Relaxed point defects in AlGa2N3 (Cmc21)

Each is one defect in a periodic cell, named by the atoms that it adds and removes. Nearby atoms may have rearranged, and its site needn't be the most stable one. Unless it was free, the lattice is the bulk crystal's, which may come from another functional.

One Ga vacancy (Al16Ga31N48, net moment 3 μB), relaxed in r2SCAN:
95
Lattice="0 -10.9285 0 9.4686 5.4642 0 0 -16.3927 10.246" pbc="T T T"
Ga 1.54 -6.385 0.012
Al 4.768 -6.363 0.017
Ga 6.301 -3.648 0.003
Al 9.45 -3.605 0.018
Ga 1.588 -0.94 0.012
Al 4.717 -0.915 0.016
Ga 6.297 1.833 0.012
Al 9.467 1.832 0.002
Ga 7.913 4.551 -0.001
N 4.744 -6.326 1.9
N 0 -3.597 1.894
N 9.458 -3.591 1.9
N 4.735 -0.878 1.9
N 1.54 -11.87 1.958
N 6.285 -9.125 1.96
N 1.53 -6.391 1.958
N 7.93 -6.396 1.956
N 3.194 -3.667 1.955
N 6.274 -3.666 1.957
N 7.927 -0.931 1.955
N 3.192 -9.128 2.126
Ga 1.551 -10.019 2.54
Al 4.759 -10.043 2.548
Ga 3.163 -7.261 2.538
Ga 3.165 -12.747 2.568
Ga 7.905 -10.012 2.564
Ga 6.307 -7.281 2.57
Al 9.466 -7.299 2.562
Al 4.735 -4.562 2.564
Ga 7.896 -4.55 2.566
Ga 1.567 -4.543 2.562
Ga 6.307 -1.819 2.564
Al 9.465 -1.83 2.569
N 1.539 -15.46 4.516
N 3.194 -12.73 4.519
N 6.278 -12.729 4.516
N 4.744 -10.068 4.454
N 1.533 -10 4.512
N 7.93 -9.997 4.519
N 3.194 -7.26 4.509
N 6.276 -7.265 4.52
N 9.465 -7.332 4.454
N 4.735 -4.598 4.455
N 7.928 -4.534 4.518
N 9.466 -1.867 4.458
Ga 1.569 -17.312 5.118
Al -0.001 -14.56 5.122
Ga 3.165 -14.579 5.118
Ga 6.305 -14.577 5.122
Ga 1.565 -11.846 5.119
Al 4.737 -11.831 5.12
Ga 7.901 -11.845 5.128
Ga 3.166 -9.116 5.104
Ga 6.305 -9.114 5.126
Al 4.734 -6.365 5.117
Ga 7.899 -6.382 5.128
Al 9.467 -3.633 5.123
N 4.729 -17.26 7.007
N 0.001 -14.522 7.012
N 9.467 -14.526 7.016
N 4.737 -11.798 7.01
N 3.194 -20.063 7.069
N 1.544 -17.329 7.069
N 7.923 -17.323 7.082
N 3.192 -14.593 7.076
N 6.274 -14.587 7.07
N 1.534 -11.863 7.07
N 7.932 -11.858 7.082
N 6.274 -9.129 7.08
Ga 1.568 -20.944 7.679
Al 0.004 -18.224 7.683
Ga 3.166 -18.213 7.677
Ga 6.295 -18.205 7.685
Ga 1.58 -15.474 7.675
Al 4.729 -15.488 7.673
Ga 7.895 -15.472 7.687
Ga 3.162 -12.755 7.672
Ga 6.304 -12.742 7.683
Al 4.733 -10.035 7.679
Ga 7.904 -10.007 7.685
Al 9.465 -7.295 7.681
N 4.881 -15.608 9.53
N 3.188 -23.471 9.582
N 4.74 -20.992 9.577
N 1.534 -20.923 9.637
N 7.924 -20.921 9.641
N 0.002 -18.266 9.578
N 9.454 -18.252 9.577
N 3.195 -18.209 9.636
N 6.269 -18.198 9.641
N 1.382 -15.557 9.583
N 7.93 -15.455 9.641
N 6.288 -12.723 9.64
Ga 3.165 -20.056 10.243
Ga 7.885 -17.3 10.245
